Relaxed structures: R3m BaTiO3(11-20) on Pca21 Bi2MoO6(100)

4 cells of BaTiO3(11-20) on 1 of Bi2MoO6(100), with [1-102] along [001]; the film is strained by +1.1% and −3.4% in the plane and +0.8% along its normal. The learned potential PET-MAD placed the film on the substrate, for up to three pairs of terminations. DFT then relaxed up to 6 Å on each side of the interface, with the rest of the substrate held and the rest of the film rigid, and the same atoms of each slab alone.

The interface (28 Ba, 28 Bi, 14 Mo, 168 O and 28 Ti atoms), relaxed in r2SCAN+rVV10:
266
Lattice="5.4732 0 0 0 16.1837 0 0 0 53.76" pbc="T T F"
O 1.388 3.936 7.396
O 3.586 8.004 7.477
O 0.902 16.088 7.509
O 0.733 13.335 7.813
O 3.848 11.896 7.859
O 3.807 5.182 8.091
Bi 5.079 6.893 8.305
Bi 2.241 14.816 8.376
Mo 2.512 4.048 8.676
Mo 5.298 12.094 8.763
O 0.443 10.417 8.939
Bi 0.128 1.257 8.967
O 2.944 2.338 9.013
Bi 2.868 9.384 8.971
O 1.526 4.748 9.996
O 1.915 12.646 10.014
O 4.346 7.994 10.057
O 1.549 16.076 10.078
O 4.31 16.15 10.133
O 1.623 8.059 10.177
O 4.697 12.695 10.339
O 4.221 4.329 10.554
O 0.606 2.365 11.055
O 3.387 10.49 11.05
Bi 2.805 1.182 11.395
Bi 0.122 9.237 11.434
Mo 2.813 12.214 11.464
Mo 0.114 4.093 11.592
Bi 2.712 6.739 11.633
Bi 5.445 14.879 11.663
O 0.563 5.871 12.009
O 3.238 13.934 12.006
O 1.498 11.825 12.581
O 2.051 3.772 12.67
O 1.563 0.031 12.833
O 4.346 8.113 12.836
O 1.613 8.12 12.944
O 4.282 0.02 12.955
O 4.769 3.781 13.143
O 4.203 11.854 13.24
O 0.512 13.889 13.901
O 3.339 5.826 13.971
Mo 2.839 4.055 14.226
Bi 0.076 6.828 14.178
Bi 2.755 14.916 14.16
Mo 0.102 12.129 14.321
Bi 0.018 1.268 14.387
Bi 2.813 9.356 14.368
O 3.249 2.294 14.645
O 0.602 10.358 14.575
O 1.467 4.33 15.306
O 2.032 12.403 15.403
O 4.35 8.064 15.602
O 1.545 16.163 15.591
O 1.613 8.064 15.681
O 4.282 16.163 15.693
O 4.769 12.403 15.881
O 4.203 4.33 15.977
O 0.512 2.294 16.639
O 3.339 10.358 16.708
Bi 2.755 1.268 16.897
Bi 0.076 9.356 16.915
Mo 2.839 12.129 16.963
Mo 0.102 4.055 17.058
Bi 2.813 6.828 17.106
Bi 0.018 14.916 17.124
O 0.602 5.826 17.313
O 3.249 13.889 17.382
O 1.467 11.854 18.043
O 2.032 3.781 18.14
O 1.545 0.02 18.328
O 4.35 8.12 18.34
O 4.282 0.02 18.43
O 1.613 8.12 18.418
O 4.769 3.781 18.618
O 4.203 11.854 18.715
O 3.339 5.826 19.445
O 0.512 13.889 19.376
Bi 2.755 14.916 19.634
Mo 2.839 4.055 19.7
Bi 0.076 6.828 19.652
Bi 2.813 9.356 19.843
Mo 0.102 12.129 19.795
Bi 0.018 1.268 19.861
O 0.602 10.358 20.05
O 3.249 2.294 20.119
O 1.467 4.33 20.781
O 2.032 12.403 20.877
O 1.557 0.001 21.058
O 1.621 8.052 21.142
O 4.334 8.05 21.082
O 4.295 16.177 21.177
O 4.21 4.299 21.427
O 4.765 12.415 21.35
O 0.564 2.309 22.128
O 3.304 10.363 22.231
Bi 2.725 1.312 22.35
Bi 0.01 9.343 22.435
Mo 2.857 12.166 22.435
Mo 0.113 4.078 22.515
Bi 2.773 6.783 22.531
Bi 5.429 14.895 22.596
O 0.586 5.844 22.696
O 3.24 13.981 22.814
O 1.486 11.997 23.495
O 2.009 3.874 23.719
O 1.517 0.043 23.802
O 1.559 8.059 23.838
O 4.274 8.079 23.829
O 4.299 0.01 23.946
O 4.764 3.837 24.054
O 4.206 11.972 24.111
O 0.516 13.844 24.896
Bi 2.677 14.962 25.016
O 3.336 5.826 25.058
Bi 2.599 9.323 25.13
O 0.559 10.298 25.052
Mo 2.943 3.979 25.237
Bi 5.385 6.79 25.213
Mo 0.1 12.077 25.268
Bi 0.003 1.227 25.379
O 3.321 2.193 25.372
O 1.707 4.102 26.535
O 4.517 8.082 26.715
O 1.738 8.168 26.723
O 1.585 12.123 26.706
O 1.627 16.138 26.66
O 4.41 4.132 26.785
O 4.51 12.11 26.765
O 4.47 16.144 26.778
O 0.349 2.109 28.021
Ba 3.08 6.093 28.047
Ba 3.049 1.903 28.075
Ti 0.233 3.949 28.077
O 0.4 6.158 28.112
Ti 0.399 8.03 28.126
Ti 0.392 15.925 28.137
Ba 3.182 10.075 28.247
Ti 0.485 11.975 28.23
Ba 3.15 14.043 28.179
O 0.398 10.141 28.281
O 0.384 14.133 28.258
O 1.792 4.044 29.501
O 4.514 4.049 29.535
O 1.748 16.17 29.528
O 1.779 8.107 29.571
O 4.488 8.098 29.557
O 1.787 12.133 29.57
O 4.475 12.138 29.588
O 4.471 16.17 29.554
Ba 0.381 1.968 30.93
O 3.119 2.052 30.941
Ti 3.099 3.913 30.923
Ba 0.392 5.991 30.943
O 3.129 6.098 30.949
Ti 3.151 7.936 30.961
Ba 0.413 10.02 31.015
O 3.138 10.168 30.983
Ti 3.188 12.015 31.011
Ba 0.406 14.11 31.008
O 3.123 14.199 30.961
Ti 3.158 16.068 30.955
O 1.757 4.034 32.366
O 4.497 4.036 32.368
O 1.758 8.078 32.394
O 4.492 8.084 32.38
O 1.746 12.134 32.393
O 4.487 12.142 32.397
O 1.736 16.179 32.381
O 4.476 16.178 32.373
Ba 3.138 1.96 33.803
O 0.367 2.053 33.821
Ti 0.436 3.928 33.784
Ba 3.138 6.006 33.803
O 0.367 6.099 33.821
Ti 0.436 7.974 33.784
O 0.367 10.145 33.821
Ba 3.138 10.052 33.803
Ti 0.436 12.02 33.784
Ba 3.138 14.098 33.803
O 0.367 14.191 33.821
Ti 0.436 16.066 33.784
O 1.743 4.029 35.236
O 1.743 8.075 35.236
O 1.743 12.121 35.236
O 1.743 16.167 35.236
O 4.476 4.027 35.273
O 4.476 8.072 35.273
O 4.476 12.118 35.273
O 4.476 16.164 35.273
Ti 3.173 3.928 36.632
Ti 3.173 7.974 36.632
Ti 3.173 12.02 36.632
Ti 3.173 16.066 36.632
Ba 0.401 1.96 36.651
O 3.104 2.053 36.669
Ba 0.401 6.006 36.651
O 3.104 6.099 36.669
Ba 0.401 10.052 36.651
O 3.104 10.145 36.669
Ba 0.401 14.098 36.651
O 3.104 14.191 36.669
O 1.739 4.027 38.121
O 4.48 4.029 38.084
O 1.739 8.072 38.121
O 4.48 8.075 38.084
O 1.739 12.118 38.121
O 4.48 12.121 38.084
O 1.739 16.164 38.121
O 4.48 16.167 38.084
Ba 3.138 1.96 39.498
O 0.367 2.053 39.517
Ti 0.436 3.928 39.48
Ba 3.138 6.006 39.498
O 0.367 6.099 39.517
Ti 0.436 7.974 39.48
O 0.367 10.145 39.517
Ba 3.138 10.052 39.498
Ti 0.436 12.02 39.48
Ba 3.138 14.098 39.498
O 0.367 14.191 39.517
Ti 0.436 16.066 39.48
O 1.743 4.029 40.932
O 1.743 8.075 40.932
O 1.743 12.121 40.932
O 1.743 16.167 40.932
O 4.476 4.027 40.969
O 4.476 8.072 40.969
O 4.476 12.118 40.969
O 4.476 16.164 40.969
Ba 0.382 1.943 42.32
Ba 0.382 5.989 42.32
Ba 0.382 10.035 42.32
Ba 0.382 14.081 42.32
O 3.113 2.052 42.364
Ti 3.083 3.893 42.354
O 3.113 6.098 42.364
Ti 3.083 7.939 42.354
O 3.113 10.144 42.364
Ti 3.083 11.985 42.354
O 3.113 14.19 42.364
Ti 3.083 16.03 42.354
O 4.559 4.019 43.683
O 4.559 8.065 43.683
O 4.559 12.111 43.683
O 4.559 16.157 43.683
O 1.899 0.011 43.861
O 1.899 4.057 43.861
O 1.899 8.103 43.861
O 1.899 12.149 43.861
Ti 0.221 3.933 45.08
Ti 0.221 7.979 45.08
Ti 0.221 12.025 45.08
Ti 0.221 16.071 45.08
O 0.514 2.041 45.172
O 0.514 6.087 45.172
O 0.514 10.133 45.172
O 0.514 14.179 45.172
Ba 3.154 1.961 45.358
Ba 3.154 6.007 45.358
Ba 3.154 10.053 45.358
Ba 3.154 14.099 45.358
O 4.51 4.04 46.37
O 4.51 8.085 46.37
O 4.51 12.131 46.37
O 4.51 16.177 46.37

The strained slab of R3m BaTiO3(11-20) alone (28 Ba, 84 O and 28 Ti atoms), relaxed in r2SCAN+rVV10:
140
Lattice="5.4732 0 0 0 16.1837 0 0 0 33.6" pbc="T T F"
O 4.587 0.009 7.101
O 4.587 4.055 7.101
O 4.587 8.101 7.101
O 4.587 12.147 7.101
Ba 3.249 1.996 8.101
Ba 3.249 6.042 8.101
Ba 3.249 10.088 8.1
Ba 3.249 14.133 8.101
O 0.6 2.057 8.299
O 0.6 6.102 8.299
O 0.6 10.148 8.299
O 0.6 14.194 8.299
Ti 0.312 3.98 8.373
Ti 0.312 8.026 8.373
Ti 0.312 12.072 8.373
Ti 0.312 16.118 8.373
O 2.001 0.027 9.595
O 2.001 4.073 9.595
O 2.001 8.119 9.595
O 2.001 12.165 9.595
O 4.665 0.001 9.789
O 4.665 4.047 9.789
O 4.665 8.093 9.789
O 4.665 12.139 9.789
Ba 0.476 1.974 11.124
O 3.22 2.079 11.084
Ti 3.169 3.92 11.093
Ba 0.476 6.02 11.124
O 3.22 6.125 11.084
Ti 3.169 7.966 11.093
Ba 0.476 10.066 11.124
O 3.22 10.171 11.084
Ti 3.169 12.012 11.093
Ba 0.476 14.112 11.124
O 3.22 14.217 11.084
Ti 3.169 16.058 11.093
O 1.826 0.003 12.493
O 4.571 0.016 12.538
O 1.826 4.049 12.493
O 4.571 4.061 12.537
O 1.826 8.095 12.493
O 4.571 8.107 12.537
O 1.826 12.141 12.493
O 4.571 12.153 12.537
Ba 3.193 1.976 13.937
Ti 0.491 3.944 13.918
Ba 3.193 6.022 13.937
Ti 0.491 7.99 13.918
Ba 3.193 10.068 13.937
Ti 0.491 12.036 13.918
Ba 3.193 14.114 13.937
Ti 0.491 16.081 13.918
O 0.422 2.068 13.956
O 0.422 6.114 13.956
O 0.422 10.16 13.956
O 0.422 14.206 13.956
O 1.798 4.044 15.37
O 4.53 4.042 15.407
O 1.798 8.09 15.37
O 4.53 8.088 15.407
O 1.798 12.136 15.37
O 4.53 12.134 15.407
O 1.798 16.182 15.37
O 4.53 16.18 15.407
Ba 0.456 1.976 16.785
O 3.159 2.068 16.804
Ti 3.227 3.944 16.766
Ba 0.456 6.022 16.785
O 3.159 6.114 16.804
Ti 3.227 7.99 16.766
Ba 0.456 10.068 16.785
O 3.159 10.16 16.804
Ti 3.227 12.036 16.766
Ba 0.456 14.114 16.785
O 3.159 14.206 16.804
Ti 3.227 16.081 16.766
O 4.534 4.044 18.218
O 4.534 8.09 18.218
O 4.534 12.136 18.218
O 4.534 16.182 18.218
O 1.794 4.042 18.255
O 1.794 8.088 18.255
O 1.794 12.134 18.255
O 1.794 16.18 18.255
Ba 3.193 1.976 19.633
Ti 0.491 3.944 19.614
Ba 3.193 6.022 19.633
Ti 0.491 7.99 19.614
Ba 3.193 10.068 19.633
Ti 0.491 12.036 19.614
Ba 3.193 14.114 19.633
Ti 0.491 16.081 19.614
O 0.422 2.068 19.652
O 0.422 6.114 19.652
O 0.422 10.16 19.652
O 0.422 14.206 19.652
O 1.798 4.044 21.066
O 4.53 4.042 21.103
O 1.798 8.09 21.066
O 4.53 8.088 21.103
O 1.798 12.136 21.066
O 4.53 12.134 21.103
O 1.798 16.182 21.066
O 4.53 16.18 21.103
Ba 0.437 1.959 22.455
O 3.167 2.067 22.499
Ti 3.137 3.908 22.488
Ba 0.437 6.005 22.455
O 3.167 6.113 22.499
Ti 3.137 7.954 22.488
Ba 0.437 10.051 22.455
O 3.167 10.159 22.499
Ti 3.137 12 22.488
Ba 0.437 14.097 22.455
O 3.167 14.205 22.499
Ti 3.137 16.046 22.488
O 4.614 4.035 23.817
O 4.614 8.081 23.817
O 4.614 12.127 23.817
O 4.614 16.173 23.817
O 1.954 0.027 23.995
O 1.954 4.073 23.995
O 1.954 8.119 23.995
O 1.954 12.165 23.995
Ti 0.275 3.949 25.215
Ti 0.275 7.995 25.215
Ti 0.275 12.04 25.215
Ti 0.275 16.086 25.215
O 0.568 2.057 25.307
O 0.568 6.103 25.307
O 0.568 10.148 25.307
O 0.568 14.194 25.307
Ba 3.208 1.976 25.492
Ba 3.208 6.022 25.492
Ba 3.208 10.068 25.492
Ba 3.208 14.114 25.492
O 4.565 0.009 26.505
O 4.565 4.055 26.505
O 4.565 8.101 26.505
O 4.565 12.147 26.505

The interface (28 Ba, 28 Bi, 14 Mo, 168 O and 28 Ti atoms), relaxed in r2SCAN+rVV10:
266
Lattice="5.4732 0 0 0 16.1837 0 0 0 53.76" pbc="T T F"
O 1.624 3.781 7.394
O 3.43 8.178 7.502
O 3.705 16.052 7.592
O 3.981 12.137 7.773
O 3.804 5.355 8.104
O 0.824 13.597 8.075
Bi 5.026 7.144 8.234
Bi 5.065 1.064 8.637
Mo 2.658 4.096 8.706
O 0.509 10.443 8.661
Mo 5.419 12.181 8.725
Bi 2.826 14.689 8.924
Bi 2.803 9.565 9.009
O 3.338 2.436 9.103
O 1.557 4.737 9.941
O 1.487 16.095 9.925
O 1.954 12.257 10.035
O 4.358 8.046 10.055
O 1.628 8.136 10.146
O 4.222 16.116 10.244
O 4.722 12.564 10.354
O 4.208 4.489 10.591
O 0.53 2.418 10.96
O 3.418 10.359 11.246
Bi 2.562 1.271 11.322
Bi 0.109 9.263 11.459
Mo 2.841 12.104 11.533
Mo 0.1 4.115 11.59
Bi 2.722 6.794 11.588
Bi 5.439 14.885 11.703
O 3.192 13.905 11.911
O 0.62 5.869 12.005
O 2.038 3.732 12.675
O 1.507 11.815 12.659
O 1.528 0.029 12.818
O 4.361 8.111 12.84
O 1.613 8.12 12.947
O 4.282 0.02 12.958
O 4.769 3.781 13.146
O 4.203 11.854 13.243
O 0.512 13.889 13.904
O 3.339 5.826 13.974
Mo 2.839 4.055 14.228
Bi 0.076 6.828 14.181
Bi 2.755 14.916 14.162
Mo 0.102 12.129 14.323
Bi 0.018 1.268 14.39
Bi 2.813 9.356 14.371
O 3.249 2.294 14.648
O 0.602 10.358 14.578
O 1.467 4.33 15.309
O 2.032 12.403 15.406
O 4.35 8.064 15.605
O 1.545 16.163 15.594
O 1.613 8.064 15.684
O 4.282 16.163 15.695
O 4.769 12.403 15.883
O 4.203 4.33 15.98
O 0.512 2.294 16.641
O 3.339 10.358 16.711
Bi 2.755 1.268 16.899
Bi 0.076 9.356 16.918
Mo 2.839 12.129 16.965
Mo 0.102 4.055 17.061
Bi 2.813 6.828 17.108
Bi 0.018 14.916 17.127
O 0.602 5.826 17.315
O 3.249 13.889 17.385
O 1.467 11.854 18.046
O 2.032 3.781 18.143
O 1.545 0.02 18.331
O 4.35 8.12 18.342
O 4.282 0.02 18.432
O 1.613 8.12 18.421
O 4.769 3.781 18.62
O 4.203 11.854 18.717
O 3.339 5.826 19.448
O 0.512 13.889 19.378
Bi 2.755 14.916 19.637
Mo 2.839 4.055 19.703
Bi 0.076 6.828 19.655
Bi 2.813 9.356 19.845
Mo 0.102 12.129 19.798
Bi 0.018 1.268 19.864
O 3.249 2.294 20.122
O 0.602 10.358 20.052
O 1.467 4.33 20.783
O 2.032 12.403 20.88
O 1.559 0.002 21.06
O 4.331 8.049 21.085
O 1.623 8.051 21.147
O 4.293 16.178 21.179
O 4.211 4.298 21.43
O 4.765 12.415 21.353
O 0.563 2.308 22.13
O 3.303 10.364 22.234
Bi 2.725 1.313 22.354
Bi 0.009 9.341 22.436
Mo 2.856 12.167 22.438
Mo 0.113 4.077 22.518
Bi 2.773 6.78 22.535
Bi 5.428 14.895 22.597
O 0.585 5.843 22.7
O 3.238 13.982 22.818
O 1.485 11.997 23.496
O 2.008 3.872 23.721
O 1.515 0.043 23.804
O 1.558 8.058 23.839
O 4.273 8.078 23.832
O 4.299 0.009 23.948
O 4.764 3.835 24.058
O 4.204 11.97 24.114
O 0.514 13.843 24.898
Bi 2.677 14.963 25.018
O 3.335 5.825 25.06
Bi 2.599 9.32 25.133
O 0.559 10.298 25.055
Mo 2.941 3.978 25.24
Bi 5.384 6.789 25.216
Mo 0.098 12.076 25.271
Bi 0.002 1.226 25.383
O 3.319 2.192 25.375
O 1.703 4.101 26.536
O 4.513 8.082 26.717
O 1.734 8.167 26.726
O 1.582 12.121 26.711
O 1.623 16.137 26.664
O 4.406 4.132 26.787
O 4.507 12.109 26.767
O 4.466 16.143 26.78
O 0.344 2.108 28.023
Ba 3.075 6.092 28.049
Ba 3.045 1.902 28.078
Ti 0.229 3.948 28.08
O 0.395 6.158 28.114
Ti 0.395 8.03 28.129
Ti 0.388 15.924 28.14
Ba 3.176 10.075 28.25
Ti 0.48 11.974 28.233
Ba 3.145 14.041 28.181
O 0.393 10.14 28.284
O 0.379 14.132 28.261
O 1.787 4.043 29.503
O 4.51 4.048 29.538
O 1.743 16.169 29.531
O 1.774 8.106 29.574
O 4.483 8.097 29.559
O 1.782 12.132 29.574
O 4.47 12.136 29.59
O 4.465 16.169 29.557
Ba 0.375 1.967 30.933
O 3.113 2.052 30.943
Ti 3.094 3.912 30.926
Ba 0.387 5.99 30.945
O 3.123 6.097 30.951
Ti 3.145 7.934 30.963
Ba 0.408 10.019 31.017
O 3.132 10.167 30.986
Ti 3.182 12.014 31.013
Ba 0.4 14.109 31.011
O 3.118 14.198 30.964
Ti 3.152 16.067 30.957
O 1.752 4.033 32.368
O 4.492 4.035 32.37
O 1.752 8.077 32.397
O 4.487 8.083 32.383
O 1.741 12.133 32.396
O 4.482 12.141 32.4
O 1.731 16.178 32.384
O 4.47 16.177 32.376
Ba 3.132 1.959 33.805
O 0.362 2.052 33.824
Ti 0.43 3.927 33.786
Ba 3.132 6.005 33.805
O 0.362 6.098 33.824
Ti 0.43 7.973 33.786
O 0.362 10.143 33.824
Ba 3.132 10.051 33.805
Ti 0.43 12.019 33.786
Ba 3.132 14.097 33.805
O 0.362 14.189 33.824
Ti 0.43 16.065 33.786
O 1.737 4.028 35.238
O 1.737 8.074 35.238
O 1.737 12.12 35.238
O 1.737 16.165 35.238
O 4.47 4.025 35.275
O 4.47 8.071 35.275
O 4.47 12.117 35.275
O 4.47 16.163 35.275
Ti 3.167 3.927 36.634
Ti 3.167 7.973 36.634
Ti 3.167 12.019 36.634
Ti 3.167 16.065 36.634
Ba 0.396 1.959 36.653
O 3.098 2.052 36.672
Ba 0.396 6.005 36.653
O 3.098 6.098 36.672
Ba 0.396 10.051 36.653
O 3.098 10.143 36.672
Ba 0.396 14.097 36.653
O 3.098 14.189 36.672
O 1.734 4.025 38.123
O 4.474 4.028 38.086
O 1.734 8.071 38.123
O 4.474 8.074 38.086
O 1.734 12.117 38.123
O 4.474 12.12 38.086
O 1.734 16.163 38.123
O 4.474 16.165 38.086
Ba 3.132 1.959 39.501
O 0.362 2.052 39.52
Ti 0.43 3.927 39.482
Ba 3.132 6.005 39.501
O 0.362 6.098 39.52
Ti 0.43 7.973 39.482
O 0.362 10.143 39.52
Ba 3.132 10.051 39.501
Ti 0.43 12.019 39.482
Ba 3.132 14.097 39.501
O 0.362 14.189 39.52
Ti 0.43 16.065 39.482
O 1.737 4.028 40.934
O 1.737 8.074 40.934
O 1.737 12.12 40.934
O 1.737 16.165 40.934
O 4.47 4.025 40.971
O 4.47 8.071 40.971
O 4.47 12.117 40.971
O 4.47 16.163 40.971
Ba 0.376 1.942 42.323
Ba 0.376 5.988 42.323
Ba 0.376 10.034 42.323
Ba 0.376 14.08 42.323
O 3.107 2.051 42.367
Ti 3.077 3.892 42.356
O 3.107 6.097 42.367
Ti 3.077 7.938 42.356
O 3.107 10.143 42.367
Ti 3.077 11.983 42.356
O 3.107 14.188 42.367
Ti 3.077 16.029 42.356
O 4.554 4.018 43.685
O 4.554 8.064 43.685
O 4.554 12.11 43.685
O 4.554 16.156 43.685
O 1.893 0.01 43.863
O 1.893 4.056 43.863
O 1.893 8.102 43.863
O 1.893 12.148 43.863
Ti 0.215 3.932 45.083
Ti 0.215 7.978 45.083
Ti 0.215 12.024 45.083
Ti 0.215 16.07 45.083
O 0.508 2.04 45.175
O 0.508 6.086 45.175
O 0.508 10.132 45.175
O 0.508 14.178 45.175
Ba 3.148 1.96 45.36
Ba 3.148 6.006 45.36
Ba 3.148 10.052 45.36
Ba 3.148 14.098 45.36
O 4.504 4.038 46.373
O 4.504 8.084 46.373
O 4.504 12.13 46.373
O 4.504 16.176 46.373

The interface (28 Ba, 28 Bi, 14 Mo, 168 O and 28 Ti atoms), relaxed in r2SCAN+rVV10:
266
Lattice="5.4732 0 0 0 16.1837 0 0 0 56" pbc="T T F"
O 0.641 2.631 7.496
O 3.973 4.407 7.542
Bi 2.608 1.427 8.432
Mo 5.419 3.985 8.394
O 0.845 5.534 8.588
Bi 2.945 6.802 8.626
O 1.353 0.148 9.501
O 2.049 3.17 9.641
O 4.317 8.051 9.703
O 3.936 0.397 9.768
O 1.659 8 9.779
O 4.774 3.413 9.985
O 4.006 11.87 10.15
O 0.697 13.583 10.293
O 3.322 5.587 10.36
Bi 2.605 14.966 10.764
Bi 0.158 6.933 10.98
Bi 5.423 1.206 11.117
Mo 2.899 3.902 11.1
Bi 2.876 9.364 11.101
Mo 5.433 12.153 11.086
O 0.657 10.473 11.244
O 3.328 2.275 11.731
O 1.552 4.372 12.107
O 2 12.529 12.256
O 1.579 16.036 12.328
O 4.366 8.083 12.411
O 1.621 8.087 12.471
O 4.278 16.048 12.473
O 4.264 4.445 12.71
O 4.766 12.605 12.687
O 0.501 2.339 13.424
O 3.389 10.415 13.408
Bi 2.804 1.132 13.717
Bi 0.058 9.381 13.73
Mo 2.824 12.169 13.748
Mo 0.102 4.055 13.876
Bi 2.813 6.828 13.923
Bi 0.018 14.916 13.942
O 0.602 5.826 14.13
O 3.249 13.889 14.2
O 1.467 11.854 14.861
O 2.032 3.781 14.958
O 1.545 0.02 15.146
O 4.282 0.02 15.247
O 1.613 8.12 15.236
O 4.35 8.12 15.157
O 4.769 3.781 15.435
O 4.203 11.854 15.532
O 0.512 13.889 16.193
O 3.339 5.826 16.263
Mo 2.839 4.055 16.518
Bi 0.076 6.828 16.47
Bi 2.755 14.916 16.452
Mo 0.102 12.129 16.613
Bi 0.018 1.268 16.679
Bi 2.813 9.356 16.66
O 3.249 2.294 16.937
O 0.602 10.358 16.867
O 1.467 4.33 17.598
O 2.032 12.403 17.695
O 4.35 8.064 17.895
O 1.545 16.163 17.883
O 1.613 8.064 17.973
O 4.282 16.163 17.985
O 4.769 12.403 18.173
O 4.203 4.33 18.27
O 0.512 2.294 18.93
O 3.339 10.358 19
Bi 2.755 1.268 19.189
Bi 0.076 9.356 19.207
Mo 2.839 12.129 19.255
Mo 0.102 4.055 19.35
Bi 2.813 6.828 19.398
Bi 0.018 14.916 19.416
O 0.602 5.826 19.605
O 3.249 13.889 19.674
O 1.467 11.854 20.335
O 2.032 3.781 20.432
O 1.545 0.02 20.62
O 4.35 8.12 20.632
O 4.282 0.02 20.722
O 1.613 8.12 20.71
O 4.769 3.781 20.91
O 4.203 11.854 21.007
O 3.339 5.826 21.737
O 0.512 13.889 21.668
Bi 2.765 14.912 21.899
Mo 2.851 4.018 21.985
Bi 5.471 6.811 21.986
Bi 2.807 9.324 22.103
Bi 5.469 1.252 22.183
Mo 0.018 12.192 22.151
O 3.276 2.271 22.369
O 0.768 10.578 22.517
O 1.462 4.249 23.052
O 4.369 8.149 23.363
O 1.566 16.112 23.401
O 4.287 16.088 23.445
O 1.628 8.152 23.515
O 4.534 12.463 23.59
O 4.213 4.304 23.664
O 1.871 12.893 23.837
O 0.45 2.261 24.492
Mo 0.106 4.073 24.744
Bi 2.793 1.128 24.839
Bi 0.143 9.261 24.804
Bi 0.15 14.928 24.825
O 0.564 5.856 24.935
Bi 2.73 6.877 25.022
O 3.264 10.527 25.062
Mo 2.835 12.254 25.189
O 2.01 3.865 25.906
O 4.018 13.394 25.917
O 4.295 8.094 26.095
O 4.325 16.18 26.088
O 1.528 16.085 26.179
O 4.747 3.903 26.304
O 1.48 8.128 26.288
O 1.763 12.221 26.603
Bi 0.039 1.319 27.236
O 3.218 5.841 27.276
Mo 2.925 3.946 27.442
Bi 5.364 6.688 27.37
O 3.288 2.103 27.51
Ba 2.912 9.85 27.922
Ba 3.226 14.134 28.197
O 1.625 4.017 28.672
O 5.122 16.046 28.727
O 4.6 8.092 28.787
O 4.292 4.093 28.927
O 4.27 11.891 28.873
O 0.391 6.227 30.077
O 0.542 10.018 30.058
Ba 3.022 1.879 30.223
O 0.302 2.115 30.168
Ti 0.201 3.906 30.215
Ba 3.002 6.053 30.232
Ti 5.409 11.817 30.245
O 0.319 13.826 30.16
Ti 0.154 8.133 30.411
Ti 0.216 15.608 30.429
O 1.68 16.05 31.453
O 1.681 4.024 31.553
O 4.403 4.016 31.627
O 1.645 8.002 31.647
O 4.363 15.991 31.594
O 4.36 8.04 31.658
O 4.348 11.874 31.689
O 1.573 11.963 31.716
Ti 2.867 11.822 32.925
Ba 0.242 1.862 33.004
O 2.981 1.998 32.955
Ti 2.976 3.862 33.026
Ba 0.241 5.929 33.044
O 2.988 6.019 33.035
Ti 2.971 15.839 33.047
Ti 2.927 7.943 33.071
Ba 0.209 9.975 33.105
Ba 0.211 13.841 33.083
O 2.953 14.068 33.071
O 2.941 9.97 33.153
O 1.587 3.917 34.431
O 4.334 3.921 34.448
O 1.563 16.06 34.391
O 4.309 16.065 34.41
O 1.593 7.946 34.465
O 4.343 7.96 34.465
O 1.613 12.014 34.488
O 4.365 12.025 34.496
Ba 2.963 1.84 35.87
O 0.193 1.933 35.889
Ti 0.261 3.808 35.851
Ba 2.963 5.886 35.87
O 0.193 5.979 35.889
Ti 0.261 7.854 35.851
Ba 2.963 9.932 35.87
O 0.193 10.025 35.889
Ti 0.261 11.9 35.851
Ba 2.963 13.978 35.87
O 0.193 14.07 35.889
Ti 0.261 15.946 35.851
O 1.568 3.909 37.304
O 4.301 3.906 37.34
O 1.568 7.955 37.304
O 4.301 7.952 37.34
O 1.568 12.001 37.304
O 4.301 11.998 37.34
O 1.568 16.047 37.304
O 4.301 16.044 37.34
Ba 0.226 1.84 38.718
O 2.929 1.933 38.737
Ti 2.998 3.808 38.7
Ba 0.226 5.886 38.718
O 2.929 5.979 38.737
Ti 2.998 7.854 38.7
Ba 0.226 9.932 38.718
O 2.929 10.025 38.737
Ti 2.998 11.9 38.7
Ba 0.226 13.978 38.718
O 2.929 14.07 38.737
Ti 2.998 15.946 38.7
O 1.564 3.906 40.188
O 4.305 3.909 40.152
O 1.564 7.952 40.188
O 4.305 7.955 40.152
O 1.564 11.998 40.188
O 4.305 12.001 40.152
O 1.564 16.044 40.188
O 4.305 16.047 40.152
Ti 0.261 3.808 41.547
Ti 0.261 7.854 41.547
Ti 0.261 11.9 41.547
Ti 0.261 15.946 41.547
Ba 2.963 1.84 41.566
O 0.193 1.933 41.585
Ba 2.963 5.886 41.566
O 0.193 5.979 41.585
Ba 2.963 9.932 41.566
O 0.193 10.025 41.585
Ba 2.963 13.978 41.566
O 0.193 14.07 41.585
O 1.568 3.909 43
O 4.301 3.906 43.036
O 1.568 7.955 43
O 4.301 7.952 43.036
O 1.568 12.001 43
O 4.301 11.998 43.036
O 1.568 16.047 43
O 4.301 16.044 43.036
Ba 0.207 1.823 44.388
O 2.938 1.932 44.432
Ti 2.908 3.773 44.422
Ba 0.207 5.869 44.388
O 2.938 5.978 44.432
Ti 2.908 7.819 44.422
Ba 0.207 9.915 44.388
O 2.938 10.024 44.432
Ti 2.908 11.864 44.422
Ba 0.207 13.961 44.388
O 2.938 14.07 44.432
Ti 2.908 15.911 44.422
O 4.384 3.9 45.751
O 4.384 7.945 45.751
O 4.384 11.991 45.751
O 4.384 16.037 45.751
O 1.724 3.937 45.928
O 1.724 7.983 45.928
O 1.724 12.029 45.928
O 1.724 16.075 45.928
Ti 0.046 3.813 47.148
Ti 0.046 7.859 47.148
Ti 0.046 11.905 47.148
Ti 0.046 15.951 47.148
O 0.339 1.921 47.24
O 0.339 5.967 47.24
O 0.339 10.013 47.24
O 0.339 14.059 47.24
Ba 2.979 1.841 47.426
Ba 2.979 5.887 47.426
Ba 2.979 9.933 47.426
Ba 2.979 13.979 47.426
O 4.335 3.92 48.438
O 4.335 7.965 48.438
O 4.335 12.011 48.438
O 4.335 16.057 48.438
